Relaxed surfaces of AlMg2LiS4 (I-4)

Miller indices refer to the conventional cell with roughly a = 5.5 Å, c = 11.1 Å. A slab's termination, or an adsorbate's site, needn't be the most stable one. Unless it was free, the lattice is the bulk crystal's, which may come from another functional.

A (102) slab (6 Al, 6 Li, 12 Mg and 24 S atoms), relaxed in r2SCAN with the first 16 atoms held:
48
Lattice="5.5182 0 0 0 15.662 0 0 0 24.3063" pbc="T T F"
S 1.285 0.028 11.075
S 1.455 4.034 11.14
Mg 2.759 1.971 11.168
Al 2.759 5.887 11.168
S 1.474 7.752 11.183
Li 2.759 9.802 11.168
Mg 2.759 13.718 11.168
S 1.304 11.733 11.273
S 4.045 5.915 13.033
Li 0 0.027 13.125
Mg 0 3.943 13.125
Mg 0 7.858 13.125
S 4.214 9.921 13.097
Al 0 11.774 13.125
S 4.233 13.639 13.14
S 4.063 1.957 13.231
S 1.308 3.922 6.987
S 1.433 7.929 7.197
S 1.478 11.633 7.212
S 1.157 15.616 7.267
Li 2.58 13.759 7.421
Mg 2.52 5.784 7.54
Mg 2.421 1.942 7.562
Al 2.428 9.798 7.766
Li 0.071 3.873 9.038
Al 0.016 -0.001 9.157
S 4.228 1.875 9.218
Mg 0.001 7.783 9.213
S 4.133 9.803 9.153
Mg 0.037 11.849 9.162
S 4.184 13.823 9.183
S 4.102 5.828 9.338
S 1.28 11.793 14.991
S 1.481 0.124 15.055
Al 2.755 1.972 15.092
S 1.494 3.872 15.082
Mg 2.77 9.888 15.132
Li 2.791 5.896 15.187
S 1.333 7.823 15.176
Mg 2.833 13.69 15.195
Al 5.148 7.879 16.598
Mg 5.272 3.974 16.703
Mg 5.207 15.626 16.686
Li 5.32 11.787 16.905
S 3.953 2.024 17.007
S 4.14 9.697 17.131
S 4.215 6.017 17.197
S 4.061 13.698 17.216

A (110) slab (6 Al, 6 Li, 12 Mg and 24 S atoms), relaxed in r2SCAN:
48
Lattice="7.804 0 0 0 11.1129 0 0 0 26.0259" pbc="T T F"
S 4.106 4.433 7.12
S 0.153 10.112 7.055
Li 2.652 2.744 7.175
Mg 0.057 8.211 8.309
Al 0 0.144 8.895
Al 3.815 5.484 8.922
S 1.947 1.432 9.041
S 6.067 1.524 9.008
S 1.768 6.653 9.108
S 5.793 6.925 9.097
Mg 4.084 0.311 9.336
Mg 7.574 5.371 9.554
S 0.033 9.751 10.763
Li 5.763 2.726 11.009
Mg 2.067 2.799 11.049
S 3.934 4.342 10.954
Li 1.929 8.203 11.015
Mg 5.872 8.314 11.111
S 3.876 9.722 11.052
S 7.767 3.975 11.437
Al 3.884 11.032 12.904
Mg -0.001 11.073 12.904
S 2.087 1.279 12.973
S 5.695 1.27 12.961
Al 0.018 5.475 13.122
Mg 3.903 5.516 13.122
S 1.814 6.835 13.053
S 6.011 6.827 13.065
S 3.939 9.531 14.589
Mg 5.834 2.757 14.915
Li 1.973 2.647 15.011
S 0.026 4.165 14.974
Li 5.943 8.282 15.017
Mg 1.835 8.356 14.977
S 7.772 9.899 15.072
S 3.869 4.195 15.263
Mg 4.132 10.928 16.472
Mg 7.622 5.867 16.69
S 2.134 1.097 16.917
S 5.913 1.369 16.929
S 1.955 6.989 16.985
S 5.639 7.08 17.018
Al 3.902 5.7 17.131
Al 0.087 11.041 17.104
Mg 3.845 2.655 17.717
Li 1.25 8.3 18.851
S 7.6 9.989 18.906
S 3.749 4.555 18.971

A (112) slab (4 Al, 4 Li, 8 Mg and 16 S atoms), relaxed in r2SCAN with the first 12 atoms held:
32
Lattice="6.7897 0 0 0 7.804 0 0 0 26.9425" pbc="T T F"
Al 2.305 0 11.131
Mg 5.7 1.951 11.131
Mg 2.305 3.902 11.131
Li 5.7 5.853 11.131
S 2.344 0.013 13.396
S 5.768 5.733 13.547
S 5.753 2.071 13.568
S 2.206 3.889 13.592
Mg 0.062 0 14.324
Li 3.457 1.951 14.324
Al 0.062 3.902 14.324
Mg 3.457 5.853 14.324
S 3.55 2.137 7.068
S 6.733 3.866 7.111
S 3.635 5.779 7.078
Li 1.358 2.201 7.882
Al 4.664 3.891 7.91
Mg 1.487 5.363 7.979
Mg 4.101 0.093 8.059
S 4.584 3.919 10.226
S 1.217 1.81 10.309
S 1.211 5.985 10.317
S 4.456 7.782 10.447
S 0.076 3.916 16.566
S 3.135 1.79 16.716
S 6.715 7.583 16.659
S 3.649 5.974 17.096
Li 1.307 5.809 17.288
Al 4.662 0.284 17.528
Mg 0.749 1.814 17.585
Mg 4.633 3.577 17.573
S 5.521 1.724 19.1

A (103) slab (4 Al, 4 Li, 8 Mg and 16 S atoms), relaxed in r2SCAN with the first 12 atoms held:
32
Lattice="5.5182 0 0 -2.7591 9.9694 0 0 0 26.2344" pbc="T T F"
Mg 2.759 3.903 11.004
S 1.285 5.855 11.301
Mg 2.759 7.742 11.773
S 1.455 9.771 12.151
Al 0 1.612 12.542
S 4.233 3.438 12.923
Li 0 5.451 13.311
S -1.455 7.323 13.794
Mg 0 9.291 14.08
S 1.285 1.273 14.377
Mg 2.759 3.161 14.849
S 1.455 5.189 15.227
Li 2.872 5.052 7.391
S 1.105 6.469 7.504
S 3.982 0.453 8.011
Mg 2.336 8.393 8.245
Mg -0.294 2.084 9.04
S 4.238 4.288 9.064
Al 0.027 6.139 9.437
S -1.323 7.951 9.77
Li 2.794 0.017 10.105
S 1.362 1.904 10.72
Al 2.784 6.954 15.665
S 1.518 8.834 15.953
Li 0.026 0.835 16.557
S 4.093 2.738 16.824
Mg 0.001 4.757 17.302
S -1.51 6.678 17.502
Mg -0.178 8.636 17.642
Al 2.382 2.562 18.27
S 1.503 0.579 18.467
S 1.451 4.263 19.117

A (110) slab (6 Al, 6 Li, 12 Mg and 24 S atoms), relaxed in r2SCAN:
48
Lattice="7.804 0 0 0 11.1129 0 0 0 26.0523" pbc="T T F"
S 2.083 1.276 6.923
S 5.721 1.349 7.098
Al 3.868 0.369 7.669
Mg 0.044 0.531 7.85
Li 1.987 2.978 8.856
S 0.036 4.173 8.904
Mg 5.828 3.017 9.018
S 3.962 9.699 9.013
S 3.862 4.334 9.151
Li 5.85 8.237 9.296
S 7.751 9.688 9.276
Mg 1.975 8.477 9.557
S 1.84 1.199 10.948
Mg 7.794 5.357 10.925
S 5.981 1.278 10.96
Al 3.91 5.442 11.025
S 5.749 6.796 11.141
S 2.046 6.782 11.179
Al 7.777 11.042 11.166
Mg 3.953 11.062 11.189
Mg 1.938 2.662 12.927
Li 5.862 2.682 12.924
S 3.907 4.107 12.89
S 0.007 9.689 12.946
S 7.797 4.132 13.106
Li 1.942 8.239 13.128
Mg 5.866 8.218 13.125
S 3.897 9.664 13.163
S 2.055 1.24 14.911
S 5.758 1.226 14.873
Al 0.027 5.485 14.886
Mg 3.851 5.505 14.863
Al 3.894 10.999 15.027
S 1.823 6.835 15.093
S 5.964 6.755 15.105
Mg 0.01 10.913 15.127
Mg 5.829 2.92 16.496
Li 1.954 2.68 16.756
S 0.053 4.131 16.777
S 3.942 9.891 16.901
S 3.842 4.142 17.04
Mg 1.976 8.574 17.034
S 7.768 9.73 17.148
Li 5.817 8.534 17.196
Mg 7.76 6.087 18.203
Al 3.936 5.926 18.384
S 2.083 6.906 18.955
S 5.721 6.832 19.13
